Relaxed structures from a DFT study of H2S adsorbed on bare NiSi(010), in the setting Pnma, whose b is the shortest axis

They can include metastable forms and reference structures, such as a clean host or a free molecule. Learned potentials proposed many of the starting structures, and made any amorphous part.

A slab (2 H, 40 Ni, 1 S and 40 Si atoms), relaxed in r2SCAN+rVV10 with the first 32 atoms held:
83
Lattice="10.1792 0 0 0 11.0949 0 0 0 24" pbc="T T F"
Si 4.181 0.468 5
Si 9.271 0.468 5
Si 1.636 2.305 5
Si 6.726 2.305 5
Ni 5.048 3.819 5
Ni 10.138 3.819 5
Ni 2.503 4.502 5
Ni 7.593 4.502 5
Si 4.181 6.016 5
Si 9.271 6.016 5
Si 1.636 7.853 5
Si 6.726 7.853 5
Ni 5.048 9.367 5
Ni 10.138 9.367 5
Ni 2.503 10.049 5
Ni 7.593 10.049 5
Ni 2.586 1.046 6.674
Ni 7.676 1.046 6.674
Ni 0.041 1.728 6.674
Ni 5.131 1.728 6.674
Si 3.453 3.242 6.674
Si 8.543 3.242 6.674
Si 0.908 5.079 6.674
Si 5.998 5.079 6.674
Ni 2.586 6.593 6.674
Ni 7.676 6.593 6.674
Ni 0.041 7.276 6.674
Ni 5.131 7.276 6.674
Si 3.453 8.79 6.674
Si 8.543 8.79 6.674
Si 0.908 10.627 6.674
Si 5.998 10.627 6.674
Si 4.174 5.827 8.183
Si 9.269 5.84 8.187
Si 1.629 8.033 8.179
Si 6.724 8.035 8.189
Si 4.163 0.567 8.407
Si 9.259 0.58 8.437
Si 1.626 2.187 8.436
Si 6.713 2.203 8.42
Ni 5.025 3.714 8.38
Ni 10.124 3.715 8.368
Ni 2.466 4.379 8.381
Ni 7.56 4.396 8.36
Ni 5.011 9.479 8.37
Ni 10.1 9.474 8.354
Ni 2.482 10.152 8.374
Ni 7.569 10.155 8.389
Ni 2.578 6.613 9.587
Ni 7.671 6.611 9.605
Ni 0.036 7.26 9.608
Ni 5.126 7.251 9.587
Si 0.874 5.163 9.901
Si 5.966 5.168 9.906
Si 3.426 8.699 9.897
Si 8.515 8.708 9.908
Ni 7.625 1.095 10.247
Ni 5.086 1.698 10.186
Si 3.439 3.287 10.206
Si 8.609 3.31 10.174
Si 0.965 10.56 10.171
Si 5.963 10.582 10.205
Ni 2.568 1.086 10.255
Ni 0.023 1.675 10.269
Ni 7.573 4.948 11.485
Ni 2.45 4.953 11.483
Ni 4.991 8.892 11.5
Ni 10.121 8.93 11.492
Si 9.218 0.01 11.6
Si 6.66 2.788 11.566
Ni 4.957 4.204 11.588
Ni 10.075 4.213 11.607
Si 4.247 6.436 11.559
Si 9.362 6.44 11.584
Si 1.733 7.433 11.578
Si 6.81 7.458 11.562
Ni 2.447 9.661 11.593
Ni 7.505 9.697 11.572
Si 4.144 0.067 11.762
Si 1.583 2.702 11.762
H 4.561 0.624 13.086
H 1.419 0.929 13.725
S 1.852 2.203 13.838

A slab (40 Ni and 40 Si atoms), relaxed in r2SCAN+rVV10 with the first 32 atoms held:
80
Lattice="10.1792 0 0 0 11.0949 0 0 0 24" pbc="T T F"
Si 4.181 0.468 5
Si 9.271 0.468 5
Si 1.636 2.305 5
Si 6.726 2.305 5
Ni 5.048 3.819 5
Ni 10.138 3.819 5
Ni 2.503 4.502 5
Ni 7.593 4.502 5
Si 4.181 6.016 5
Si 9.271 6.016 5
Si 1.636 7.853 5
Si 6.726 7.853 5
Ni 5.048 9.367 5
Ni 10.138 9.367 5
Ni 2.503 10.049 5
Ni 7.593 10.049 5
Ni 2.586 1.046 6.674
Ni 7.676 1.046 6.674
Ni 0.041 1.728 6.674
Ni 5.131 1.728 6.674
Si 3.453 3.242 6.674
Si 8.543 3.242 6.674
Si 0.908 5.079 6.674
Si 5.998 5.079 6.674
Ni 2.586 6.593 6.674
Ni 7.676 6.593 6.674
Ni 0.041 7.276 6.674
Ni 5.131 7.276 6.674
Si 3.453 8.79 6.674
Si 8.543 8.79 6.674
Si 0.908 10.627 6.674
Si 5.998 10.627 6.674
Si 4.165 5.816 8.178
Si 9.29 5.834 8.195
Si 1.624 8.027 8.175
Si 6.724 8.032 8.186
Ni 7.544 4.426 8.296
Ni 2.494 10.126 8.346
Si 4.164 0.587 8.433
Si 9.257 0.571 8.403
Si 6.697 2.222 8.439
Ni 4.983 3.7 8.428
Ni 10.124 3.723 8.383
Ni 2.445 4.384 8.351
Ni 5.022 9.487 8.371
Ni 10.103 9.474 8.369
Ni 7.578 10.153 8.364
Si 1.628 2.208 8.458
Ni 2.562 6.606 9.551
Ni 7.678 6.604 9.588
Ni 0.05 7.234 9.612
Ni 5.122 7.251 9.583
Si 5.975 5.155 9.877
Si 3.413 8.683 9.888
Si 8.524 8.687 9.892
Si 0.928 5.082 10.021
Ni 2.591 1.021 10.149
Si 8.531 3.374 10.084
Ni 7.669 1.1 10.218
Ni 10.163 1.682 10.166
Si 0.899 10.609 10.167
Si 6.064 10.595 10.166
Ni 5.066 1.702 10.296
Si 3.23 3.265 10.339
Ni 5.037 8.948 11.442
Ni 4.957 4.131 11.512
Ni 7.492 4.992 11.522
Si 9.381 6.344 11.541
Si 1.757 7.445 11.544
Ni 10.112 8.898 11.489
Ni 2.415 9.691 11.545
Ni 9.952 4.101 11.646
Ni 2.578 5.158 11.559
Si 4.418 6.412 11.614
Si 6.804 7.407 11.582
Ni 7.514 9.623 11.584
Si 4.122 11.092 11.562
Si 6.683 2.727 11.713
Si 9.25 11.025 11.766
Si 8.919 2.158 12.321

A slab (2 H, 40 Ni, 1 S and 40 Si atoms), relaxed in rev-vdW-DF2 with the first 32 atoms held:
83
Lattice="10.2708 0 0 0 11.1947 0 0 0 24.216" pbc="T T F"
Si 4.219 0.472 5.045
Si 9.354 0.472 5.045
Si 1.651 2.326 5.045
Si 6.787 2.326 5.045
Ni 5.093 3.853 5.045
Ni 10.229 3.853 5.045
Ni 2.526 4.543 5.045
Ni 7.661 4.543 5.045
Si 4.219 6.07 5.045
Si 9.354 6.07 5.045
Si 1.651 7.924 5.045
Si 6.787 7.924 5.045
Ni 5.093 9.451 5.045
Ni 10.229 9.451 5.045
Ni 2.526 10.139 5.045
Ni 7.661 10.139 5.045
Ni 2.609 1.055 6.734
Ni 7.745 1.055 6.734
Ni 0.041 1.744 6.734
Ni 5.177 1.744 6.734
Si 3.484 3.271 6.734
Si 8.62 3.271 6.734
Si 0.916 5.125 6.734
Si 6.052 5.125 6.734
Ni 2.609 6.652 6.734
Ni 7.745 6.652 6.734
Ni 0.041 7.341 6.734
Ni 5.177 7.341 6.734
Si 3.484 8.869 6.734
Si 8.62 8.869 6.734
Si 0.916 10.723 6.734
Si 6.052 10.723 6.734
Si 4.178 5.899 8.263
Si 9.363 5.912 8.277
Si 1.638 8.05 8.29
Si 6.776 8.095 8.261
Ni 10.213 3.765 8.434
Ni 2.466 4.433 8.428
Ni 7.623 4.463 8.392
Ni 5.062 9.57 8.436
Ni 10.208 9.552 8.446
Ni 2.512 10.197 8.419
Ni 7.645 10.241 8.441
Si 4.184 0.587 8.499
Si 9.328 0.576 8.479
Si 1.623 2.224 8.53
Si 6.746 2.244 8.504
Ni 5.027 3.749 8.488
Ni 7.739 6.672 9.698
Ni 5.17 7.319 9.686
Ni 2.591 6.641 9.759
Ni 0.047 7.287 9.753
Si 6.029 5.195 9.955
Si 3.457 8.774 9.978
Si 8.611 8.774 9.97
Si 0.885 5.122 10.086
Ni 2.62 1.05 10.241
Si 8.668 3.437 10.205
Si 6.106 10.693 10.245
Ni 7.728 1.11 10.29
Ni 10.252 1.7 10.255
Si 3.333 3.312 10.344
Si 0.924 10.707 10.25
Ni 5.121 1.722 10.365
Ni 5.008 4.163 11.619
Ni 7.554 5.015 11.617
Ni 10.199 8.998 11.609
Ni 5.08 9.059 11.563
Ni 2.455 9.813 11.648
Si 4.164 0.04 11.7
Si 4.453 6.445 11.706
Si 9.399 6.425 11.681
Si 6.861 7.515 11.704
Si 1.789 7.587 11.708
Ni 7.581 9.731 11.669
Si 6.734 2.739 11.805
Ni 2.557 5.187 11.763
Si 9.326 11.137 11.841
Ni 10.076 4.148 11.903
Si 8.97 2.16 12.447
S 1.444 4.246 13.387
H 1.907 3.099 13.972
H 1.299 4.904 14.576

A slab (2 H, 40 Ni, 1 S and 40 Si atoms), relaxed in vdW-DF2 with the first 32 atoms held:
83
Lattice="10.5823 0 0 0 11.5342 0 0 0 24.9504" pbc="T T F"
Si 4.347 0.486 5.198
Si 9.638 0.486 5.198
Si 1.701 2.396 5.198
Si 6.992 2.396 5.198
Ni 5.248 3.97 5.198
Ni 10.54 3.97 5.198
Ni 2.602 4.68 5.198
Ni 7.894 4.68 5.198
Si 4.347 6.254 5.198
Si 9.638 6.254 5.198
Si 1.701 8.164 5.198
Si 6.992 8.164 5.198
Ni 5.248 9.738 5.198
Ni 10.54 9.738 5.198
Ni 2.602 10.447 5.198
Ni 7.894 10.447 5.198
Ni 2.688 1.087 6.938
Ni 7.98 1.087 6.938
Ni 0.043 1.796 6.938
Ni 5.334 1.796 6.938
Si 3.59 3.37 6.938
Si 8.881 3.37 6.938
Si 0.944 5.28 6.938
Si 6.236 5.28 6.938
Ni 2.688 6.854 6.938
Ni 7.98 6.854 6.938
Ni 0.043 7.564 6.938
Ni 5.334 7.564 6.938
Si 3.59 9.138 6.938
Si 8.881 9.138 6.938
Si 0.944 11.048 6.938
Si 6.236 11.048 6.938
Si 4.316 6.144 8.559
Si 9.622 6.163 8.584
Si 1.653 8.255 8.563
Si 6.974 8.253 8.586
Si 4.291 0.541 8.711
Si 9.597 0.514 8.666
Si 1.658 2.367 8.74
Si 6.938 2.372 8.703
Ni 5.217 3.942 8.689
Ni 10.548 3.955 8.674
Ni 2.58 4.586 8.673
Ni 7.895 4.618 8.661
Ni 5.247 9.829 8.672
Ni 10.547 9.831 8.706
Ni 2.608 10.44 8.655
Ni 7.897 10.468 8.667
Ni 2.641 6.866 10.059
Ni 7.971 6.903 10.212
Ni 0.035 7.464 10.214
Ni 5.329 7.519 10.162
Si 6.221 5.369 10.253
Si 3.58 8.997 10.284
Si 8.917 9.03 10.282
Ni 10.563 1.715 10.422
Si 8.941 3.397 10.429
Si 0.989 5.255 10.436
Si 6.264 11.115 10.446
Ni 7.967 1.141 10.479
Ni 2.693 1.152 10.454
Si 0.982 11.119 10.527
Ni 5.263 1.758 10.565
Si 3.463 3.418 10.61
Ni 7.799 4.854 11.84
Ni 0.016 9.473 11.847
Ni 5.213 9.636 11.802
Ni 5.237 4.126 11.873
Ni 7.784 10.114 11.899
Ni 2.572 10.187 11.897
Si 9.627 6.29 11.982
Si 1.839 7.885 12.038
Si 4.231 0.199 12.055
Si 6.92 2.632 12.141
Ni 2.806 5.434 12.137
Si 6.838 7.932 12.142
Si 9.585 11.511 12.146
Ni 10.396 4.07 12.172
Si 4.916 6.357 12.348
Si 9.172 2.174 12.833
S 1.588 4.237 13.743
H 2.096 3.08 14.25
H 1.286 4.742 14.97

A slab (2 H, 40 Ni, 1 S and 40 Si atoms), relaxed in RPBE with the first 32 atoms held:
83
Lattice="10.3644 0 0 0 11.2968 0 0 0 24.4368" pbc="T T F"
Si 4.257 0.476 5.091
Si 9.44 0.476 5.091
Si 1.666 2.347 5.091
Si 6.848 2.347 5.091
Ni 5.14 3.889 5.091
Ni 10.322 3.889 5.091
Ni 2.549 4.584 5.091
Ni 7.731 4.584 5.091
Si 4.257 6.125 5.091
Si 9.44 6.125 5.091
Si 1.666 7.996 5.091
Si 6.848 7.996 5.091
Ni 5.14 9.537 5.091
Ni 10.322 9.537 5.091
Ni 2.549 10.232 5.091
Ni 7.731 10.232 5.091
Ni 2.633 1.065 6.795
Ni 7.816 1.065 6.795
Ni 0.042 1.759 6.795
Ni 5.224 1.759 6.795
Si 3.516 3.301 6.795
Si 8.699 3.301 6.795
Si 0.924 5.171 6.795
Si 6.107 5.171 6.795
Ni 2.633 6.713 6.795
Ni 7.816 6.713 6.795
Ni 0.042 7.408 6.795
Ni 5.224 7.408 6.795
Si 3.516 8.95 6.795
Si 8.699 8.95 6.795
Si 0.924 10.82 6.795
Si 6.107 10.82 6.795
Si 4.224 5.927 8.32
Si 9.458 5.94 8.336
Si 1.664 8.145 8.35
Si 6.846 8.194 8.319
Ni 10.305 3.787 8.519
Ni 2.483 4.465 8.505
Ni 7.689 4.494 8.471
Ni 10.298 9.647 8.526
Ni 5.108 9.67 8.522
Ni 2.539 10.301 8.5
Ni 7.716 10.348 8.522
Si 4.235 0.603 8.582
Si 9.426 0.587 8.556
Si 1.651 2.24 8.612
Si 6.821 2.26 8.584
Ni 5.074 3.77 8.575
Ni 7.809 6.731 9.744
Ni 5.215 7.387 9.73
Ni 2.611 6.693 9.814
Ni 0.046 7.358 9.801
Si 6.074 5.252 10.045
Si 3.479 8.842 10.065
Si 8.678 8.848 10.059
Si 0.881 5.171 10.187
Ni 2.648 1.056 10.342
Si 8.758 3.491 10.319
Ni 7.801 1.128 10.398
Ni 10.346 1.716 10.353
Si 3.355 3.35 10.445
Si 0.922 10.808 10.351
Si 6.176 10.787 10.352
Ni 5.17 1.74 10.479
Ni 5.047 4.221 11.732
Ni 7.621 5.099 11.725
Ni 5.127 9.106 11.66
Ni 10.284 9.066 11.713
Si 4.21 0.004 11.764
Si 4.473 6.532 11.769
Si 9.487 6.525 11.757
Si 1.8 7.645 11.774
Si 6.927 7.559 11.774
Ni 7.656 9.8 11.792
Ni 2.47 9.891 11.752
Si 6.812 2.799 11.895
Ni 2.561 5.255 11.883
Si 9.407 11.243 11.938
Ni 10.163 4.227 12.044
Si 9.048 2.184 12.54
S 1.422 4.401 13.585
H 1.863 3.312 14.282
H 1.257 5.154 14.711

A slab (2 H, 40 Ni, 1 S and 40 Si atoms), relaxed in rev-vdW-DF2 with the first 32 atoms held:
83
Lattice="10.2708 0 0 0 11.1947 0 0 0 24.216" pbc="T T F"
Si 4.219 0.472 5.045
Si 9.354 0.472 5.045
Si 1.651 2.326 5.045
Si 6.787 2.326 5.045
Ni 5.093 3.853 5.045
Ni 10.229 3.853 5.045
Ni 2.526 4.543 5.045
Ni 7.661 4.543 5.045
Si 4.219 6.07 5.045
Si 9.354 6.07 5.045
Si 1.651 7.924 5.045
Si 6.787 7.924 5.045
Ni 5.093 9.451 5.045
Ni 10.229 9.451 5.045
Ni 2.526 10.139 5.045
Ni 7.661 10.139 5.045
Ni 2.609 1.055 6.734
Ni 7.745 1.055 6.734
Ni 0.041 1.744 6.734
Ni 5.177 1.744 6.734
Si 3.484 3.271 6.734
Si 8.62 3.271 6.734
Si 0.916 5.125 6.734
Si 6.052 5.125 6.734
Ni 2.609 6.652 6.734
Ni 7.745 6.652 6.734
Ni 0.041 7.341 6.734
Ni 5.177 7.341 6.734
Si 3.484 8.869 6.734
Si 8.62 8.869 6.734
Si 0.916 10.723 6.734
Si 6.052 10.723 6.734
Si 4.204 5.911 8.273
Si 9.343 5.91 8.273
Si 1.637 8.078 8.28
Si 6.772 8.081 8.278
Ni 5.074 3.763 8.436
Ni 10.211 3.76 8.435
Ni 2.493 4.442 8.423
Ni 7.629 4.443 8.424
Ni 5.058 9.56 8.446
Ni 10.194 9.56 8.446
Ni 2.498 10.23 8.449
Si 4.18 0.567 8.476
Si 9.317 0.569 8.479
Si 1.637 2.221 8.503
Si 6.77 2.226 8.495
Ni 7.634 10.231 8.457
Ni 2.603 6.667 9.742
Ni 7.739 6.667 9.736
Ni 0.04 7.306 9.729
Ni 5.172 7.31 9.723
Si 0.897 5.186 9.997
Si 6.031 5.194 9.995
Si 3.469 8.793 9.991
Si 8.607 8.784 9.988
Ni 5.143 1.717 10.244
Si 3.526 3.347 10.243
Si 8.664 3.345 10.246
Ni 7.713 1.107 10.338
Ni 0.004 1.712 10.259
Si 0.929 10.693 10.271
Si 6.035 10.7 10.283
Ni 2.587 1.109 10.351
Ni 2.492 4.944 11.619
Ni 7.629 4.952 11.615
Ni 5.056 9.038 11.589
Ni 10.197 9.051 11.581
Si 1.607 2.735 11.733
Si 6.729 2.757 11.711
Ni 5.027 4.211 11.701
Ni 10.171 4.193 11.704
Si 4.309 6.445 11.7
Si 9.456 6.428 11.703
Si 1.744 7.582 11.697
Si 6.883 7.58 11.693
Ni 2.468 9.812 11.669
Ni 7.598 9.818 11.653
Si 9.313 0.113 11.827
Si 4.177 0.121 11.851
H 4.571 0.7 13.186
S 9.783 0.989 13.77
H 9.594 11.031 14.469

A slab (2 H, 40 Ni, 1 S and 40 Si atoms), relaxed in vdW-DF2 with the first 32 atoms held:
83
Lattice="10.5823 0 0 0 11.5342 0 0 0 24.9504" pbc="T T F"
Si 4.347 0.486 5.198
Si 9.638 0.486 5.198
Si 1.701 2.396 5.198
Si 6.992 2.396 5.198
Ni 5.248 3.97 5.198
Ni 10.54 3.97 5.198
Ni 2.602 4.68 5.198
Ni 7.894 4.68 5.198
Si 4.347 6.254 5.198
Si 9.638 6.254 5.198
Si 1.701 8.164 5.198
Si 6.992 8.164 5.198
Ni 5.248 9.738 5.198
Ni 10.54 9.738 5.198
Ni 2.602 10.447 5.198
Ni 7.894 10.447 5.198
Ni 2.688 1.087 6.938
Ni 7.98 1.087 6.938
Ni 0.043 1.796 6.938
Ni 5.334 1.796 6.938
Si 3.59 3.37 6.938
Si 8.881 3.37 6.938
Si 0.944 5.28 6.938
Si 6.236 5.28 6.938
Ni 2.688 6.854 6.938
Ni 7.98 6.854 6.938
Ni 0.043 7.564 6.938
Ni 5.334 7.564 6.938
Si 3.59 9.138 6.938
Si 8.881 9.138 6.938
Si 0.944 11.048 6.938
Si 6.236 11.048 6.938
Si 4.306 0.487 8.645
Si 4.314 6.201 8.614
Si 9.605 6.2 8.615
Si 1.662 8.204 8.625
Si 6.954 8.206 8.626
Si 9.601 0.494 8.659
Si 1.679 2.389 8.684
Si 6.975 2.395 8.674
Ni 5.255 3.976 8.656
Ni 10.547 3.972 8.66
Ni 2.604 4.633 8.659
Ni 7.897 4.633 8.662
Ni 5.248 9.795 8.697
Ni 10.539 9.794 8.69
Ni 2.606 10.439 8.66
Ni 7.899 10.44 8.667
Ni 2.653 6.88 10.309
Ni 7.943 6.881 10.31
Ni 0.01 7.5 10.303
Ni 5.298 7.504 10.308
Si 3.575 9.05 10.336
Si 8.872 9.045 10.335
Ni 0.015 1.75 10.431
Ni 5.306 1.763 10.378
Si 3.627 3.347 10.412
Si 8.92 3.342 10.418
Si 0.953 5.328 10.357
Si 6.241 5.33 10.357
Si 0.974 11.129 10.42
Si 6.242 11.149 10.435
Ni 2.685 1.153 10.491
Ni 7.973 1.153 10.482
Ni 5.208 9.706 11.803
Ni 10.508 9.695 11.799
Ni 5.222 4.062 11.925
Ni 10.524 4.055 11.922
Ni 2.583 4.715 11.906
Ni 7.873 4.717 11.899
Ni 2.562 10.344 11.882
Ni 7.851 10.354 11.865
Si 1.685 2.589 12.05
Si 6.953 2.598 12.032
Si 9.636 6.191 12.05
Si 1.664 8.209 12.043
Si 6.95 8.221 12.034
Si 4.299 0.322 12.123
Si 9.604 0.304 12.125
Si 4.337 6.2 12.053
H 4.582 0.974 13.438
S 9.962 1.157 14.142
H 9.559 0.046 14.808

A slab (2 H, 40 Ni, 1 S and 40 Si atoms), relaxed in RPBE with the first 32 atoms held:
83
Lattice="10.3644 0 0 0 11.2968 0 0 0 24.4368" pbc="T T F"
Si 4.257 0.476 5.091
Si 9.44 0.476 5.091
Si 1.666 2.347 5.091
Si 6.848 2.347 5.091
Ni 5.14 3.889 5.091
Ni 10.322 3.889 5.091
Ni 2.549 4.584 5.091
Ni 7.731 4.584 5.091
Si 4.257 6.125 5.091
Si 9.44 6.125 5.091
Si 1.666 7.996 5.091
Si 6.848 7.996 5.091
Ni 5.14 9.537 5.091
Ni 10.322 9.537 5.091
Ni 2.549 10.232 5.091
Ni 7.731 10.232 5.091
Ni 2.633 1.065 6.795
Ni 7.816 1.065 6.795
Ni 0.042 1.759 6.795
Ni 5.224 1.759 6.795
Si 3.516 3.301 6.795
Si 8.699 3.301 6.795
Si 0.924 5.171 6.795
Si 6.107 5.171 6.795
Ni 2.633 6.713 6.795
Ni 7.816 6.713 6.795
Ni 0.042 7.408 6.795
Ni 5.224 7.408 6.795
Si 3.516 8.95 6.795
Si 8.699 8.95 6.795
Si 0.924 10.82 6.795
Si 6.107 10.82 6.795
Si 4.251 5.925 8.318
Si 9.435 5.923 8.318
Si 1.659 8.197 8.323
Si 6.841 8.198 8.322
Ni 5.121 3.774 8.524
Ni 10.303 3.77 8.525
Ni 2.51 4.46 8.509
Ni 7.694 4.461 8.511
Ni 5.097 9.668 8.527
Ni 10.28 9.67 8.531
Ni 2.519 10.348 8.537
Ni 7.703 10.349 8.544
Si 4.23 0.589 8.562
Si 9.415 0.594 8.57
Si 1.661 2.221 8.593
Si 6.844 2.225 8.585
Ni 2.623 6.731 9.749
Ni 7.805 6.731 9.745
Ni 0.035 7.377 9.736
Ni 5.214 7.381 9.735
Si 0.89 5.255 10.072
Si 6.07 5.262 10.072
Si 3.489 8.864 10.068
Si 8.675 8.855 10.065
Ni 0 1.717 10.401
Ni 5.188 1.726 10.369
Si 3.568 3.387 10.361
Si 8.755 3.386 10.365
Si 0.93 10.778 10.397
Si 6.086 10.787 10.401
Ni 2.604 1.122 10.478
Ni 7.784 1.119 10.469
Ni 2.514 5.061 11.707
Ni 7.697 5.066 11.703
Ni 5.098 9.055 11.692
Ni 10.285 9.062 11.683
Si 1.615 2.834 11.791
Si 6.782 2.85 11.766
Ni 5.066 4.314 11.826
Ni 10.258 4.302 11.827
Si 4.351 6.576 11.765
Si 9.543 6.564 11.765
Si 1.769 7.59 11.755
Si 6.95 7.588 11.752
Ni 2.488 9.854 11.786
Ni 7.66 9.857 11.766
Si 4.217 0.075 11.957
Si 9.395 0.06 11.96
H 4.616 0.618 13.308
S 9.807 0.82 13.979
H 9.64 10.917 14.588

A slab (40 Ni and 40 Si atoms), relaxed in rev-vdW-DF2 with the first 32 atoms held:
80
Lattice="10.2708 0 0 0 11.1947 0 0 0 24.216" pbc="T T F"
Si 4.219 0.472 5.045
Si 9.354 0.472 5.045
Si 1.651 2.326 5.045
Si 6.787 2.326 5.045
Ni 5.093 3.853 5.045
Ni 10.229 3.853 5.045
Ni 2.526 4.543 5.045
Ni 7.661 4.543 5.045
Si 4.219 6.07 5.045
Si 9.354 6.07 5.045
Si 1.651 7.924 5.045
Si 6.787 7.924 5.045
Ni 5.093 9.451 5.045
Ni 10.229 9.451 5.045
Ni 2.526 10.139 5.045
Ni 7.661 10.139 5.045
Ni 2.609 1.055 6.734
Ni 7.745 1.055 6.734
Ni 0.041 1.744 6.734
Ni 5.177 1.744 6.734
Si 3.484 3.271 6.734
Si 8.62 3.271 6.734
Si 0.916 5.125 6.734
Si 6.052 5.125 6.734
Ni 2.609 6.652 6.734
Ni 7.745 6.652 6.734
Ni 0.041 7.341 6.734
Ni 5.177 7.341 6.734
Si 3.484 8.869 6.734
Si 8.62 8.869 6.734
Si 0.916 10.723 6.734
Si 6.052 10.723 6.734
Si 4.192 5.878 8.258
Si 9.362 5.9 8.272
Si 1.626 8.09 8.255
Si 6.773 8.089 8.267
Ni 2.468 4.421 8.422
Ni 7.61 4.466 8.367
Ni 5.066 9.57 8.44
Ni 10.194 9.563 8.442
Ni 2.513 10.212 8.417
Ni 7.642 10.236 8.436
Si 4.189 0.591 8.504
Si 9.323 0.577 8.476
Si 1.625 2.226 8.528
Si 6.742 2.242 8.511
Ni 5.02 3.736 8.502
Ni 10.211 3.762 8.451
Ni 2.581 6.67 9.649
Ni 7.744 6.665 9.694
Ni 0.049 7.291 9.72
Ni 5.166 7.308 9.689
Si 6.035 5.19 9.96
Si 3.455 8.766 9.97
Si 8.611 8.765 9.971
Si 0.946 5.117 10.094
Ni 2.612 1.038 10.233
Ni 10.253 1.697 10.246
Si 8.612 3.404 10.165
Ni 7.732 1.109 10.295
Si 0.914 10.704 10.255
Si 6.117 10.684 10.25
Ni 5.112 1.714 10.377
Si 3.275 3.299 10.424
Ni 5.01 4.159 11.618
Ni 7.566 5.018 11.623
Ni 5.082 9.04 11.553
Ni 10.208 8.995 11.592
Ni 2.443 9.78 11.643
Si 4.153 0.012 11.674
Ni 10.069 4.111 11.738
Ni 2.592 5.194 11.667
Si 4.461 6.446 11.739
Si 9.482 6.358 11.658
Si 1.778 7.522 11.666
Si 6.868 7.485 11.712
Ni 7.583 9.71 11.677
Si 6.741 2.731 11.818
Si 9.319 11.134 11.853
Si 9.004 2.181 12.457

A slab (40 Ni and 40 Si atoms), relaxed in vdW-DF2 with the first 32 atoms held:
80
Lattice="10.5823 0 0 0 11.5342 0 0 0 24.9504" pbc="T T F"
Si 4.347 0.486 5.198
Si 9.638 0.486 5.198
Si 1.701 2.396 5.198
Si 6.992 2.396 5.198
Ni 5.248 3.97 5.198
Ni 10.54 3.97 5.198
Ni 2.602 4.68 5.198
Ni 7.894 4.68 5.198
Si 4.347 6.254 5.198
Si 9.638 6.254 5.198
Si 1.701 8.164 5.198
Si 6.992 8.164 5.198
Ni 5.248 9.738 5.198
Ni 10.54 9.738 5.198
Ni 2.602 10.447 5.198
Ni 7.894 10.447 5.198
Ni 2.688 1.087 6.938
Ni 7.98 1.087 6.938
Ni 0.043 1.796 6.938
Ni 5.334 1.796 6.938
Si 3.59 3.37 6.938
Si 8.881 3.37 6.938
Si 0.944 5.28 6.938
Si 6.236 5.28 6.938
Ni 2.688 6.854 6.938
Ni 7.98 6.854 6.938
Ni 0.043 7.564 6.938
Ni 5.334 7.564 6.938
Si 3.59 9.138 6.938
Si 8.881 9.138 6.938
Si 0.944 11.048 6.938
Si 6.236 11.048 6.938
Si 1.647 8.281 8.531
Ni 7.883 4.626 8.636
Si 4.333 6.136 8.559
Si 9.617 6.164 8.577
Si 6.97 8.238 8.601
Si 4.293 0.545 8.72
Si 9.591 0.505 8.657
Si 1.663 2.377 8.737
Si 6.931 2.369 8.707
Ni 5.22 3.941 8.691
Ni 10.547 3.961 8.701
Ni 2.585 4.585 8.662
Ni 5.25 9.827 8.676
Ni 10.538 9.83 8.697
Ni 2.61 10.45 8.656
Ni 7.891 10.457 8.667
Ni 2.64 6.891 9.977
Ni 7.983 6.894 10.234
Ni 0.044 7.463 10.202
Ni 5.334 7.507 10.189
Si 6.224 5.362 10.27
Si 3.583 8.991 10.286
Si 8.927 9.021 10.284
Ni 10.561 1.714 10.4
Si 8.866 3.349 10.367
Si 6.256 11.106 10.449
Ni 7.966 1.123 10.474
Ni 2.686 1.154 10.452
Si 1.092 5.23 10.478
Si 0.976 11.122 10.517
Ni 5.254 1.754 10.588
Si 3.407 3.419 10.712
Ni 7.819 4.836 11.841
Ni 0.024 9.486 11.835
Ni 5.209 9.623 11.807
Ni 5.252 4.118 11.893
Si 9.711 6.201 11.931
Ni 7.784 10.102 11.895
Ni 2.56 10.171 11.893
Si 4.221 0.183 12.04
Ni 10.411 4.004 11.963
Ni 2.877 5.421 12.026
Si 1.832 7.839 12.006
Si 9.577 11.516 12.146
Si 6.945 2.619 12.152
Si 6.825 7.916 12.157
Si 4.957 6.328 12.438
Si 9.228 2.2 12.857
